Relaxed structures: P63/mmc Mg(10-10) on C2/m NbAs2(20-1)

7 cells of Mg(10-10) on 5 of NbAs2(20-1), with [1-216] along [152]; the film is strained by +1.4% and +0.0% in the plane and −0.4% along its normal. The learned potential PET-MAD placed the film on the substrate, for up to three pairs of terminations. DFT then relaxed up to 6 Å on each side of the interface, with the rest of the substrate held and the rest of the film rigid, and the same atoms of each slab alone.

The interface (As60Mg70Nb30), relaxed in r2SCAN+rVV10:
160
Lattice="-8.5113 -6.8586 0 8.5113 -6.8586 0 0 0 38.4" pbc="T T F"
As -6.806 -7.531 6.633
As -3.401 -7.531 6.633
As 0.003 -7.531 6.633
As 3.408 -7.531 6.633
As 6.812 -7.531 6.633
As 0.004 -11.342 6.83
As -5.103 -4.484 6.83
As -1.698 -4.484 6.83
As 1.706 -4.484 6.83
As 5.111 -4.484 6.83
Nb -5.107 -9.426 7.428
Nb -1.702 -9.426 7.428
Nb 1.702 -9.426 7.428
Nb 5.107 -9.426 7.428
Nb 0 -2.567 7.428
Nb 0.001 -13.441 8.517
Nb -5.106 -6.582 8.517
Nb -1.701 -6.582 8.517
Nb 1.703 -6.582 8.517
Nb 5.108 -6.582 8.517
As -1.702 -11.474 9.09
As 1.702 -11.474 9.09
As -3.405 -4.616 9.09
As 0 -4.616 9.09
As 3.404 -4.616 9.09
As -3.402 -8.582 9.339
As 0.002 -8.582 9.339
As 3.407 -8.582 9.339
As -1.7 -1.724 9.339
As 1.704 -1.724 9.339
As -5.107 -6.867 11.221
As -1.702 -6.867 11.221
As 1.702 -6.867 11.221
As 5.107 -6.867 11.221
As 0 -0.009 11.221
As -1.702 -10.802 11.443
As 1.702 -10.802 11.443
As -3.405 -3.943 11.443
As 0 -3.943 11.443
As 3.405 -3.943 11.443
Nb -3.405 -8.842 12.043
Nb 0 -8.842 12.043
Nb 3.405 -8.842 12.043
Nb -1.702 -1.983 12.043
Nb 1.702 -1.983 12.043
Nb -6.809 -6.012 13.143
Nb -3.404 -6.012 13.143
Nb 0 -6.012 13.143
Nb 3.404 -6.012 13.143
Nb 6.809 -6.012 13.143
As -3.404 -10.911 13.742
As 0 -10.911 13.742
As 3.404 -10.911 13.742
As -1.702 -4.052 13.742
As 1.702 -4.052 13.742
As -5.108 -7.975 13.97
As -1.701 -7.977 13.967
As 1.703 -7.973 13.965
As 5.107 -7.972 13.975
As 0.001 -1.118 13.957
As -6.807 -6.289 15.834
As -3.394 -6.304 15.834
As -0.003 -6.293 15.836
As 3.41 -6.301 15.865
As 6.804 -6.285 15.852
As -3.418 -10.223 16.096
As -0.008 -10.215 16.077
As 3.411 -10.207 16.074
As 1.709 -3.367 16.081
As -1.704 -3.34 16.074
Nb -5.109 -8.261 16.7
Nb -1.716 -8.279 16.695
Nb 1.709 -8.254 16.681
Nb 5.1 -8.264 16.718
Nb 0.016 -1.395 16.66
Nb -5.088 -5.425 17.708
Nb -1.714 -5.394 17.721
Nb -0.009 -12.261 17.766
Nb 1.706 -5.433 17.77
Nb 5.108 -5.425 17.756
As 1.715 -10.389 18.392
As -0.042 -7.382 18.517
As 6.87 -7.385 18.539
As 0.044 -3.529 18.451
As 3.349 -3.505 18.474
As -1.708 -10.385 18.609
As -6.838 -7.324 18.573
As -3.349 -7.325 18.596
As -3.459 -3.542 18.591
As 3.421 -7.352 18.682
Mg -1.587 -2.813 20.338
Mg 2.158 -11.897 20.429
Mg 1.116 -8.765 20.392
Mg -5.083 -7.942 20.424
Mg -0.228 -5.641 20.411
Mg 4.825 -3.895 20.526
Mg 5.608 -6.752 20.623
Mg -3.298 -5.388 20.692
Mg -1.902 -8.308 20.78
Mg 1.593 -3.381 20.776
Mg 0.254 -0.447 20.947
Mg -0.737 -11.264 21.002
Mg 3.971 -9.305 20.954
Mg 2.707 -6.206 21.055
Mg 1.618 -10.23 22.996
Mg -4.465 -9.255 23.022
Mg 6.435 -8.298 23.035
Mg 0.38 -7.288 22.984
Mg -5.662 -6.334 22.989
Mg -0.859 -4.319 22.975
Mg 5.239 -5.309 23.105
Mg -1.412 -9.728 23.744
Mg -2.637 -6.807 23.708
Mg 0.991 -1.903 23.731
Mg -0.213 -12.7 23.795
Mg 3.41 -7.776 23.758
Mg 2.178 -4.807 23.803
Mg -3.879 -3.878 23.76
Mg 2.204 -11.699 25.657
Mg 0.988 -8.759 25.657
Mg -5.091 -7.779 25.657
Mg 5.852 -6.8 25.657
Mg -0.227 -5.82 25.657
Mg 4.636 -3.86 25.657
Mg -1.443 -2.881 25.657
Mg -0.835 -11.209 26.56
Mg 4.028 -9.249 26.56
Mg -2.051 -8.269 26.56
Mg 2.812 -6.31 26.56
Mg -3.267 -5.33 26.56
Mg 1.596 -3.37 26.56
Mg 0.381 -0.431 26.56
Mg 1.599 -10.226 28.416
Mg -4.481 -9.246 28.416
Mg 6.462 -8.267 28.416
Mg 0.383 -7.287 28.416
Mg -5.697 -6.307 28.416
Mg 5.246 -5.327 28.416
Mg -0.833 -4.348 28.416
Mg -0.227 -12.678 29.243
Mg -1.443 -9.739 29.243
Mg 3.42 -7.779 29.243
Mg -2.659 -6.8 29.243
Mg 2.204 -4.84 29.243
Mg -3.875 -3.86 29.243
Mg 0.988 -1.901 29.243
Mg 2.204 -11.698 31.182
Mg 0.988 -8.759 31.182
Mg -5.091 -7.779 31.182
Mg 5.852 -6.799 31.182
Mg -0.227 -5.819 31.182
Mg 4.636 -3.859 31.182
Mg -1.443 -2.88 31.182
Mg -0.835 -11.209 31.914
Mg 4.029 -9.249 31.914
Mg -2.051 -8.27 31.914
Mg 2.813 -6.31 31.914
Mg -3.267 -5.33 31.914
Mg 1.597 -3.37 31.914
Mg 0.381 -0.431 31.914

The strained slab of P63/mmc Mg(10-10) alone (Mg70), relaxed in r2SCAN+rVV10:
70
Lattice="-8.5113 -6.8586 0 8.5113 -6.8586 0 0 0 25.6" pbc="T T F"
Mg 2.224 -11.706 7.047
Mg 1.008 -8.767 7.047
Mg -5.071 -7.786 7.046
Mg 5.872 -6.807 7.047
Mg -0.207 -5.827 7.047
Mg 4.656 -3.867 7.047
Mg -1.423 -2.888 7.047
Mg -0.816 -11.216 7.741
Mg 4.048 -9.256 7.741
Mg -2.032 -8.276 7.741
Mg 2.832 -6.317 7.741
Mg -3.247 -5.337 7.741
Mg 1.616 -3.377 7.741
Mg 0.4 -0.438 7.741
Mg 1.615 -10.237 9.715
Mg -4.465 -9.257 9.714
Mg 6.478 -8.277 9.714
Mg 0.399 -7.298 9.714
Mg -5.68 -6.318 9.714
Mg 5.262 -5.338 9.714
Mg -0.817 -4.358 9.714
Mg -0.209 -12.686 10.51
Mg -1.426 -9.747 10.51
Mg 3.438 -7.788 10.51
Mg -2.641 -6.807 10.511
Mg 2.222 -4.848 10.51
Mg -3.857 -3.868 10.51
Mg 1.006 -1.909 10.51
Mg 2.221 -11.707 12.349
Mg 1.006 -8.768 12.349
Mg -5.074 -7.788 12.349
Mg 5.869 -6.809 12.349
Mg -0.21 -5.829 12.349
Mg 4.653 -3.869 12.349
Mg -1.426 -2.889 12.349
Mg -0.818 -11.218 13.252
Mg 4.045 -9.258 13.252
Mg -2.034 -8.278 13.252
Mg 2.829 -6.319 13.252
Mg -3.25 -5.339 13.252
Mg 1.613 -3.379 13.252
Mg 0.398 -0.44 13.252
Mg 1.616 -10.235 15.107
Mg -4.464 -9.255 15.107
Mg 6.479 -8.275 15.107
Mg 0.4 -7.296 15.107
Mg -5.68 -6.316 15.107
Mg 5.263 -5.336 15.107
Mg -0.816 -4.356 15.107
Mg -0.21 -12.687 15.935
Mg -1.426 -9.748 15.935
Mg 3.437 -7.788 15.935
Mg -2.642 -6.808 15.935
Mg 2.221 -4.849 15.935
Mg -3.858 -3.869 15.935
Mg 1.005 -1.909 15.935
Mg 2.221 -11.707 17.874
Mg 1.006 -8.767 17.874
Mg -5.074 -7.788 17.874
Mg 5.869 -6.808 17.874
Mg -0.21 -5.828 17.874
Mg 4.653 -3.868 17.874
Mg -1.426 -2.888 17.874
Mg -0.818 -11.218 18.606
Mg 4.046 -9.258 18.606
Mg -2.034 -8.278 18.606
Mg 2.83 -6.319 18.606
Mg -3.25 -5.339 18.606
Mg 1.614 -3.379 18.606
Mg 0.398 -0.44 18.606
